Relaxed structures from a DFT study of these cases:
- HfCl4 adsorbed on a full inhibitor layer of trichloro(propyl)silane (bound by Si(nPr)Cl3 → SiC3H7* + 3 Cl*; 1.3 per nm²) on bare W(110)
- the reaction HfCl4 → HfCl3* + Cl* at a full inhibitor layer of trichloro(propyl)silane (bound by Si(nPr)Cl3 → SiC3H7* + 3 Cl*; 1.3 per nm²) on bare W(110)
- HfCl4 adsorbed on a full inhibitor layer of trichloro(propyl)silane (bound by Si(nPr)Cl3 → SiC3H7* + 3 Cl*; 1.3 per nm²), less one molecule per cell, on bare W(110)
- the reaction HfCl4 → HfCl3* + Cl* at a full inhibitor layer of trichloro(propyl)silane (bound by Si(nPr)Cl3 → SiC3H7* + 3 Cl*; 1.3 per nm²), less one molecule per cell, on bare W(110)

They can include metastable forms and reference structures, such as a clean host or a free molecule. Learned potentials proposed many of the starting structures, and made any amorphous part.

A slab (C6Cl6H14Si2W84), relaxed in r2SCAN+rVV10 with the first 42 atoms held:
112
Lattice="12.9382 0 0 -5.9863 11.47 0 0 0 27.5" pbc="T T F"
W 3.862 0.273 6
W 11.586 0.819 6
W 6.373 1.365 6
W 1.159 1.912 6
W 8.883 2.458 6
W 3.669 3.004 6
W -1.545 3.55 6
W 6.179 4.096 6
W 0.965 4.643 6
W 8.69 5.189 6
W 3.476 5.735 6
W -1.738 6.281 6
W 5.986 6.827 6
W 0.772 7.374 6
W 8.497 7.92 6
W 3.283 8.466 6
W -1.931 9.012 6
W 5.793 9.558 6
W 0.579 10.104 6
W -4.635 10.651 6
W 3.09 11.197 6
W 0 0 8.235
W 7.724 0.546 8.235
W 2.51 1.092 8.235
W 10.235 1.639 8.235
W 5.021 2.185 8.235
W -0.193 2.731 8.235
W 7.531 3.277 8.235
W 2.317 3.823 8.235
W 10.042 4.37 8.235
W 4.828 4.916 8.235
W -0.386 5.462 8.235
W 7.338 6.008 8.235
W 2.124 6.554 8.235
W -3.09 7.101 8.235
W 4.635 7.647 8.235
W -0.579 8.193 8.235
W 7.145 8.739 8.235
W 1.931 9.285 8.235
W -3.283 9.832 8.235
W 4.441 10.378 8.235
W -0.772 10.924 8.235
W 3.857 0.274 10.449
W 8.691 5.186 10.445
W 0.754 7.385 10.437
W 3.07 11.214 10.442
W 11.603 0.825 10.489
W 6.359 1.368 10.473
W 1.158 1.906 10.497
W 8.897 2.453 10.471
W 3.669 3.016 10.499
W -1.549 3.535 10.491
W 6.191 4.083 10.459
W 0.958 4.623 10.5
W 3.48 5.748 10.475
W -1.731 6.267 10.464
W 5.989 6.827 10.487
W 8.513 7.915 10.452
W 3.28 8.469 10.463
W -1.933 9.018 10.473
W 5.783 9.547 10.486
W 0.578 10.115 10.466
W -4.643 10.642 10.496
W 7.751 0.532 12.633
W 2.478 1.07 12.641
W 5.008 2.089 12.643
W 7.548 3.333 12.613
W 9.99 4.372 12.636
W -0.358 5.529 12.64
W 7.35 6.012 12.59
W 2.084 6.563 12.614
W -3.102 7.121 12.619
W -0.6 8.146 12.617
W 1.944 9.293 12.614
W -3.262 9.915 12.645
W 4.384 10.372 12.599
W -0.736 10.95 12.65
W 10.223 1.626 12.697
W -0.237 2.652 12.747
W 2.363 3.909 12.709
W 4.888 4.89 12.72
W 7.198 8.677 12.718
W 6.877 11.403 12.699
W 4.679 7.587 12.825
Cl -1.259 4.228 14.544
Si 3.49 5.892 14.504
Si 5.623 9.413 14.483
Cl 1.584 2.465 14.594
Cl 5.898 3.362 14.561
Cl -3.932 8.528 14.59
Cl 0.178 9.483 14.571
Cl 8.97 1.031 14.787
H 12.119 0.5 15.88
H -5.294 11.08 15.879
H 2.553 8.253 16.052
C 5.905 9.866 16.294
C 3.375 5.609 16.368
C 6.686 11.181 16.405
H 3.287 4.525 16.508
H 1.276 6.112 16.484
H 4.324 5.912 16.824
H 6.445 9.049 16.787
H 4.931 9.954 16.787
C 2.2 6.345 17.025
C 2.408 7.853 17.06
H 1.551 8.365 17.502
H 3.295 8.108 17.647
C -0.014 0.137 17.846
H 0.541 1.076 17.886
H 2.069 5.968 18.044
H 11.982 0.28 18.379
H -5.422 10.851 18.382

A slab (C3Cl7H7HfSiW84), relaxed in r2SCAN+rVV10 with the first 42 atoms held:
103
Lattice="12.9382 0 0 -5.9863 11.47 0 0 0 25" pbc="T T F"
W 3.862 0.273 6
W 11.586 0.819 6
W 6.373 1.365 6
W 1.159 1.912 6
W 8.883 2.458 6
W 3.669 3.004 6
W -1.545 3.55 6
W 6.179 4.096 6
W 0.965 4.643 6
W 8.69 5.189 6
W 3.476 5.735 6
W -1.738 6.281 6
W 5.986 6.827 6
W 0.772 7.374 6
W 8.497 7.92 6
W 3.283 8.466 6
W -1.931 9.012 6
W 5.793 9.558 6
W 0.579 10.104 6
W -4.635 10.651 6
W 3.09 11.197 6
W 0 0 8.235
W 7.724 0.546 8.235
W 2.51 1.092 8.235
W 10.235 1.639 8.235
W 5.021 2.185 8.235
W -0.193 2.731 8.235
W 7.531 3.277 8.235
W 2.317 3.823 8.235
W 10.042 4.37 8.235
W 4.828 4.916 8.235
W -0.386 5.462 8.235
W 7.338 6.008 8.235
W 2.124 6.554 8.235
W -3.09 7.101 8.235
W 4.635 7.647 8.235
W -0.579 8.193 8.235
W 7.145 8.739 8.235
W 1.931 9.285 8.235
W -3.283 9.832 8.235
W 4.441 10.378 8.235
W -0.772 10.924 8.235
W 0.748 7.38 10.413
W 3.864 0.265 10.471
W 11.593 0.799 10.488
W 6.378 1.364 10.475
W 1.156 1.907 10.511
W 8.884 2.45 10.46
W 3.676 3.011 10.492
W -1.55 3.546 10.46
W 6.196 4.084 10.462
W 0.963 4.639 10.47
W 8.697 5.188 10.466
W 3.48 5.743 10.467
W -1.742 6.286 10.47
W 5.976 6.81 10.478
W 8.497 7.926 10.474
W 3.281 8.463 10.473
W -1.94 9.017 10.485
W 5.804 9.548 10.466
W 0.582 10.112 10.487
W -4.637 10.662 10.48
W 3.095 11.22 10.475
W 10.218 1.69 12.647
W 5 2.107 12.645
W -0.182 2.748 12.636
W 7.535 3.31 12.6
W 10.039 4.395 12.647
W -0.42 5.481 12.611
W 7.365 6.054 12.622
W 2.023 6.594 12.592
W -3.114 7.066 12.633
W 7.179 8.716 12.59
W 1.918 9.273 12.583
W 4.48 10.289 12.617
W -0.749 10.975 12.635
W 7.766 0.501 12.746
W 2.5 1.121 12.663
W 2.352 3.918 12.702
W 4.881 4.891 12.709
W -0.593 8.173 12.656
W -3.315 9.838 12.666
W 4.611 7.557 12.783
W 6.911 11.42 12.784
Si 3.39 5.801 14.457
Cl 1.532 2.562 14.587
Cl 5.912 3.37 14.565
Cl -1.544 9.63 14.571
Hf 10.26 0.181 14.942
Cl 4.426 9.092 15.014
Cl 10.365 2.674 15.096
Cl 7.809 0.195 15.341
Cl 6.731 11.454 15.371
H 1.494 7.789 15.761
H 1.099 5.361 16.297
C 3.242 5.656 16.331
H 3.552 4.636 16.583
H 3.976 6.33 16.788
C 1.466 7.425 16.793
C 1.832 5.949 16.862
H 0.459 7.601 17.177
H 2.163 8.029 17.379
H 1.769 5.604 17.899

A slab (C3Cl7H7HfSiW84), relaxed in r2SCAN+rVV10 with the first 42 atoms held:
103
Lattice="12.9382 0 0 -5.9863 11.47 0 0 0 25" pbc="T T F"
W 3.862 0.273 6
W 11.586 0.819 6
W 6.373 1.365 6
W 1.159 1.912 6
W 8.883 2.458 6
W 3.669 3.004 6
W -1.545 3.55 6
W 6.179 4.096 6
W 0.965 4.643 6
W 8.69 5.189 6
W 3.476 5.735 6
W -1.738 6.281 6
W 5.986 6.827 6
W 0.772 7.374 6
W 8.497 7.92 6
W 3.283 8.466 6
W -1.931 9.012 6
W 5.793 9.558 6
W 0.579 10.104 6
W -4.635 10.651 6
W 3.09 11.197 6
W 0 0 8.235
W 7.724 0.546 8.235
W 2.51 1.092 8.235
W 10.235 1.639 8.235
W 5.021 2.185 8.235
W -0.193 2.731 8.235
W 7.531 3.277 8.235
W 2.317 3.823 8.235
W 10.042 4.37 8.235
W 4.828 4.916 8.235
W -0.386 5.462 8.235
W 7.338 6.008 8.235
W 2.124 6.554 8.235
W -3.09 7.101 8.235
W 4.635 7.647 8.235
W -0.579 8.193 8.235
W 7.145 8.739 8.235
W 1.931 9.285 8.235
W -3.283 9.832 8.235
W 4.441 10.378 8.235
W -0.772 10.924 8.235
W 0.754 7.374 10.419
W 3.862 0.266 10.469
W 11.588 0.816 10.498
W 6.362 1.368 10.469
W 1.16 1.903 10.511
W 8.897 2.447 10.471
W 3.673 3.014 10.495
W -1.548 3.545 10.462
W 6.196 4.086 10.46
W 0.964 4.634 10.485
W 8.693 5.184 10.459
W 3.481 5.744 10.464
W -1.736 6.285 10.472
W 5.988 6.823 10.477
W 8.502 7.924 10.462
W 3.272 8.472 10.465
W -1.939 9.019 10.474
W 5.795 9.551 10.48
W 0.571 10.104 10.469
W -4.653 10.649 10.486
W 3.08 11.206 10.464
W 7.724 0.482 12.632
W 5.002 2.113 12.648
W 7.55 3.312 12.626
W 10.036 4.353 12.626
W -0.416 5.469 12.633
W 7.368 6.021 12.607
W 2.03 6.579 12.614
W -3.092 7.057 12.593
W 1.915 9.238 12.6
W -3.28 9.842 12.624
W 2.504 1.116 12.663
W 10.292 1.704 12.662
W -0.213 2.719 12.682
W 2.356 3.935 12.695
W 4.886 4.906 12.701
W -0.57 8.162 12.652
W 7.192 8.685 12.696
W 4.392 10.356 12.663
W -0.716 10.966 12.663
W 4.608 7.653 12.752
W 6.908 11.384 12.764
Si 3.505 5.963 14.487
Cl 9.408 0.405 14.562
Cl 1.557 2.567 14.574
Cl 5.89 3.383 14.568
Cl -1.569 9.59 14.556
Hf 5.534 9.403 15.051
Cl 7.542 8.055 15.234
Cl 12.795 0.001 15.336
H 1.274 7.541 15.882
H 1.127 5.011 15.98
C 3.199 5.547 16.307
H 3.615 4.544 16.455
C 1.716 5.582 16.706
C 1.151 6.99 16.82
H 3.783 6.232 16.929
Cl 4.086 9.115 16.884
H 0.084 6.965 17.052
H 1.658 7.557 17.603
H 1.604 5.065 17.665

A slab (C3Cl7H7HfSiW84), relaxed in r2SCAN+rVV10 with the first 42 atoms held:
103
Lattice="12.9382 0 0 -5.9863 11.47 0 0 0 25" pbc="T T F"
W 3.862 0.273 6
W 11.586 0.819 6
W 6.373 1.365 6
W 1.159 1.912 6
W 8.883 2.458 6
W 3.669 3.004 6
W -1.545 3.55 6
W 6.179 4.096 6
W 0.965 4.643 6
W 8.69 5.189 6
W 3.476 5.735 6
W -1.738 6.281 6
W 5.986 6.827 6
W 0.772 7.374 6
W 8.497 7.92 6
W 3.283 8.466 6
W -1.931 9.012 6
W 5.793 9.558 6
W 0.579 10.104 6
W -4.635 10.651 6
W 3.09 11.197 6
W 0 0 8.235
W 7.724 0.546 8.235
W 2.51 1.092 8.235
W 10.235 1.639 8.235
W 5.021 2.185 8.235
W -0.193 2.731 8.235
W 7.531 3.277 8.235
W 2.317 3.823 8.235
W 10.042 4.37 8.235
W 4.828 4.916 8.235
W -0.386 5.462 8.235
W 7.338 6.008 8.235
W 2.124 6.554 8.235
W -3.09 7.101 8.235
W 4.635 7.647 8.235
W -0.579 8.193 8.235
W 7.145 8.739 8.235
W 1.931 9.285 8.235
W -3.283 9.832 8.235
W 4.441 10.378 8.235
W -0.772 10.924 8.235
W 0.754 7.382 10.424
W 5.814 9.551 10.449
W 3.863 0.265 10.469
W 11.593 0.818 10.481
W 6.372 1.368 10.474
W 1.153 1.903 10.517
W 8.884 2.443 10.469
W 3.67 3.012 10.493
W -1.554 3.543 10.461
W 6.195 4.082 10.462
W 0.961 4.638 10.479
W 8.696 5.186 10.466
W 3.476 5.741 10.47
W -1.734 6.286 10.473
W 5.977 6.817 10.481
W 8.505 7.921 10.471
W 3.279 8.465 10.47
W -1.937 9.016 10.482
W 0.583 10.112 10.482
W -4.639 10.661 10.482
W 3.085 11.218 10.454
W 4.994 2.113 12.644
W 7.542 3.305 12.609
W 10.036 4.383 12.613
W -0.417 5.484 12.622
W 7.37 6.052 12.625
W 2.041 6.59 12.611
W -3.113 7.069 12.635
W 7.145 8.711 12.608
W 1.972 9.272 12.624
W 4.465 10.322 12.561
W -0.759 10.97 12.629
W 7.749 0.495 12.731
W 2.5 1.121 12.659
W 10.246 1.661 12.681
W -0.205 2.745 12.654
W 2.345 3.921 12.711
W 4.879 4.89 12.705
W -0.562 8.176 12.652
W -3.315 9.823 12.652
W 4.634 7.593 12.752
W 6.903 11.394 12.802
Si 3.451 5.857 14.474
Cl 1.505 2.521 14.575
Cl 5.909 3.378 14.562
Cl -1.56 9.612 14.552
Hf 4.195 11.121 15.104
Cl 7.719 0.202 15.237
Cl 10.42 2.129 15.195
Cl 6.746 11.2 15.325
C 3.305 5.733 16.342
H 1.16 5.502 16.447
H 1.699 7.168 16.468
H 3.525 4.701 16.641
Cl 4.003 9.322 16.622
H 4.09 6.366 16.769
C 1.928 6.169 16.854
C 1.866 6.179 18.376
H 0.879 6.481 18.729
H 2.083 5.19 18.785
H 2.598 6.879 18.784

A slab (C3Cl3H7SiW84), relaxed in r2SCAN+rVV10 with the first 42 atoms held:
98
Lattice="12.9382 0 0 -5.9863 11.47 0 0 0 25" pbc="T T F"
W 3.862 0.273 6
W 11.586 0.819 6
W 6.373 1.365 6
W 1.159 1.912 6
W 8.883 2.458 6
W 3.669 3.004 6
W -1.545 3.55 6
W 6.179 4.096 6
W 0.965 4.643 6
W 8.69 5.189 6
W 3.476 5.735 6
W -1.738 6.281 6
W 5.986 6.827 6
W 0.772 7.374 6
W 8.497 7.92 6
W 3.283 8.466 6
W -1.931 9.012 6
W 5.793 9.558 6
W 0.579 10.104 6
W -4.635 10.651 6
W 3.09 11.197 6
W 0 0 8.235
W 7.724 0.546 8.235
W 2.51 1.092 8.235
W 10.235 1.639 8.235
W 5.021 2.185 8.235
W -0.193 2.731 8.235
W 7.531 3.277 8.235
W 2.317 3.823 8.235
W 10.042 4.37 8.235
W 4.828 4.916 8.235
W -0.386 5.462 8.235
W 7.338 6.008 8.235
W 2.124 6.554 8.235
W -3.09 7.101 8.235
W 4.635 7.647 8.235
W -0.579 8.193 8.235
W 7.145 8.739 8.235
W 1.931 9.285 8.235
W -3.283 9.832 8.235
W 4.441 10.378 8.235
W -0.772 10.924 8.235
W 0.752 7.382 10.422
W 3.863 0.262 10.474
W 11.591 0.824 10.48
W 6.377 1.366 10.472
W 1.167 1.92 10.495
W 8.901 2.453 10.464
W 3.675 3.013 10.495
W -1.549 3.548 10.462
W 6.2 4.085 10.459
W 0.962 4.636 10.483
W 8.692 5.184 10.468
W 3.475 5.742 10.47
W -1.736 6.282 10.47
W 5.979 6.821 10.485
W 8.497 7.922 10.472
W 3.28 8.469 10.48
W -1.94 9.014 10.487
W 5.785 9.549 10.479
W 0.571 10.102 10.473
W -4.642 10.656 10.473
W 3.088 11.197 10.468
W 7.742 0.507 12.614
W 10.258 1.624 12.632
W 5.006 2.107 12.646
W 7.564 3.292 12.638
W 10.036 4.358 12.631
W -0.422 5.477 12.619
W 7.368 6.059 12.627
W 2.034 6.595 12.609
W -3.122 7.061 12.631
W -0.58 8.169 12.643
W 7.136 8.723 12.643
W 1.958 9.299 12.62
W 4.449 10.354 12.641
W 6.933 11.42 12.624
W 2.499 1.119 12.662
W -0.218 2.721 12.677
W 2.334 3.919 12.711
W 4.897 4.889 12.701
W 4.628 7.604 12.74
W -3.335 9.829 12.672
W -0.731 10.974 12.654
Si 3.448 5.849 14.456
Cl -1.569 9.605 14.545
Cl 1.498 2.512 14.596
Cl 5.9 3.387 14.564
C 3.323 5.725 16.33
H 1.186 5.43 16.412
H 1.674 7.104 16.512
H 3.587 4.702 16.624
H 4.088 6.382 16.758
C 1.933 6.098 16.856
C 1.856 6.03 18.376
H 2.075 5.022 18.735
H 0.863 6.306 18.734
H 2.579 6.71 18.832

A slab (C3Cl3H7SiW84), relaxed in r2SCAN+rVV10 with the first 42 atoms held:
98
Lattice="12.9382 0 0 -5.9863 11.47 0 0 0 25" pbc="T T F"
W 3.862 0.273 6
W 11.586 0.819 6
W 6.373 1.365 6
W 1.159 1.912 6
W 8.883 2.458 6
W 3.669 3.004 6
W -1.545 3.55 6
W 6.179 4.096 6
W 0.965 4.643 6
W 8.69 5.189 6
W 3.476 5.735 6
W -1.738 6.281 6
W 5.986 6.827 6
W 0.772 7.374 6
W 8.497 7.92 6
W 3.283 8.466 6
W -1.931 9.012 6
W 5.793 9.558 6
W 0.579 10.104 6
W -4.635 10.651 6
W 3.09 11.197 6
W 0 0 8.235
W 7.724 0.546 8.235
W 2.51 1.092 8.235
W 10.235 1.639 8.235
W 5.021 2.185 8.235
W -0.193 2.731 8.235
W 7.531 3.277 8.235
W 2.317 3.823 8.235
W 10.042 4.37 8.235
W 4.828 4.916 8.235
W -0.386 5.462 8.235
W 7.338 6.008 8.235
W 2.124 6.554 8.235
W -3.09 7.101 8.235
W 4.635 7.647 8.235
W -0.579 8.193 8.235
W 7.145 8.739 8.235
W 1.931 9.285 8.235
W -3.283 9.832 8.235
W 4.441 10.378 8.235
W -0.772 10.924 8.235
W 0.752 7.381 10.421
W 3.863 0.262 10.475
W 11.591 0.824 10.48
W 6.377 1.366 10.472
W 1.167 1.919 10.495
W 8.901 2.453 10.464
W 3.675 3.013 10.495
W -1.549 3.547 10.462
W 6.2 4.086 10.459
W 0.962 4.636 10.482
W 8.692 5.184 10.468
W 3.475 5.742 10.47
W -1.737 6.282 10.47
W 5.979 6.821 10.485
W 8.497 7.922 10.472
W 3.28 8.469 10.479
W -1.941 9.015 10.487
W 5.785 9.55 10.479
W 0.572 10.102 10.473
W -4.642 10.656 10.473
W 3.088 11.197 10.468
W 7.743 0.509 12.614
W 10.259 1.624 12.633
W 5.007 2.108 12.645
W 7.563 3.292 12.64
W 10.036 4.358 12.63
W -0.421 5.478 12.619
W 7.367 6.059 12.627
W 2.036 6.594 12.609
W -3.122 7.061 12.629
W -0.582 8.169 12.642
W 7.137 8.723 12.643
W 1.957 9.3 12.619
W 4.449 10.354 12.639
W 6.934 11.42 12.626
W 2.499 1.117 12.662
W -0.218 2.72 12.676
W 2.334 3.918 12.709
W 4.896 4.89 12.703
W 4.629 7.603 12.742
W -3.333 9.828 12.674
W -0.73 10.973 12.654
Si 3.446 5.853 14.461
Cl -1.563 9.605 14.548
Cl 1.498 2.508 14.597
Cl 5.898 3.386 14.565
H 1.555 7.781 15.831
H 1.179 5.353 16.345
C 3.323 5.635 16.331
H 3.618 4.6 16.536
H 4.076 6.277 16.801
C 1.928 5.929 16.899
C 1.57 7.408 16.86
H 0.584 7.588 17.292
H 2.298 8.002 17.418
H 1.891 5.57 17.933

A slab (C3Cl7H7HfSiW84), relaxed in r2SCAN+rVV10 with the first 42 atoms held:
103
Lattice="12.9382 0 0 -5.9863 11.47 0 0 0 25" pbc="T T F"
W 3.862 0.273 6
W 11.586 0.819 6
W 6.373 1.365 6
W 1.159 1.912 6
W 8.883 2.458 6
W 3.669 3.004 6
W -1.545 3.55 6
W 6.179 4.096 6
W 0.965 4.643 6
W 8.69 5.189 6
W 3.476 5.735 6
W -1.738 6.281 6
W 5.986 6.827 6
W 0.772 7.374 6
W 8.497 7.92 6
W 3.283 8.466 6
W -1.931 9.012 6
W 5.793 9.558 6
W 0.579 10.104 6
W -4.635 10.651 6
W 3.09 11.197 6
W 0 0 8.235
W 7.724 0.546 8.235
W 2.51 1.092 8.235
W 10.235 1.639 8.235
W 5.021 2.185 8.235
W -0.193 2.731 8.235
W 7.531 3.277 8.235
W 2.317 3.823 8.235
W 10.042 4.37 8.235
W 4.828 4.916 8.235
W -0.386 5.462 8.235
W 7.338 6.008 8.235
W 2.124 6.554 8.235
W -3.09 7.101 8.235
W 4.635 7.647 8.235
W -0.579 8.193 8.235
W 7.145 8.739 8.235
W 1.931 9.285 8.235
W -3.283 9.832 8.235
W 4.441 10.378 8.235
W -0.772 10.924 8.235
W 0.755 7.38 10.422
W 3.862 0.267 10.477
W 11.589 0.807 10.493
W 6.378 1.366 10.473
W 1.157 1.906 10.513
W 8.908 2.46 10.457
W 3.673 3.012 10.496
W -1.541 3.538 10.461
W 6.196 4.091 10.457
W 0.966 4.637 10.484
W 8.694 5.181 10.477
W 3.475 5.744 10.46
W -1.732 6.273 10.48
W 5.979 6.813 10.461
W 8.509 7.908 10.45
W 3.28 8.478 10.473
W -1.942 9.013 10.48
W 5.786 9.565 10.475
W 0.568 10.101 10.47
W -4.641 10.655 10.48
W 3.091 11.201 10.464
W 7.722 0.529 12.588
W 10.243 1.666 12.62
W 7.526 3.245 12.63
W -0.398 5.478 12.614
W 7.362 6.029 12.639
W 2.057 6.595 12.614
W -3.092 7.118 12.64
W 7.166 8.719 12.603
W 1.916 9.281 12.599
W -0.743 10.971 12.649
W 2.498 1.127 12.664
W 4.993 2.109 12.659
W -0.208 2.716 12.666
W 2.348 3.942 12.702
W 10.027 4.337 12.666
W 4.902 4.884 12.699
W 4.668 7.615 12.715
W -0.583 8.15 12.657
W -3.323 9.823 12.66
W 4.385 10.385 12.713
W 6.911 11.389 12.795
Si 3.542 5.977 14.476
Cl 1.549 2.598 14.592
Cl 5.886 3.4 14.576
Cl 9.07 5.798 14.593
Cl -1.547 9.629 14.571
Hf 5.95 9.214 15.038
Cl 3.757 10.286 15.209
Cl -5.916 11.379 15.373
H 1.738 7.916 15.893
H 1.17 5.51 16.268
C 3.331 5.611 16.317
H 3.513 4.537 16.432
Cl 6.619 7.706 16.711
C 1.951 5.99 16.868
H 4.126 6.127 16.865
C 1.719 7.494 16.903
H 0.752 7.738 17.344
H 2.495 7.996 17.487
H 1.859 5.582 17.88
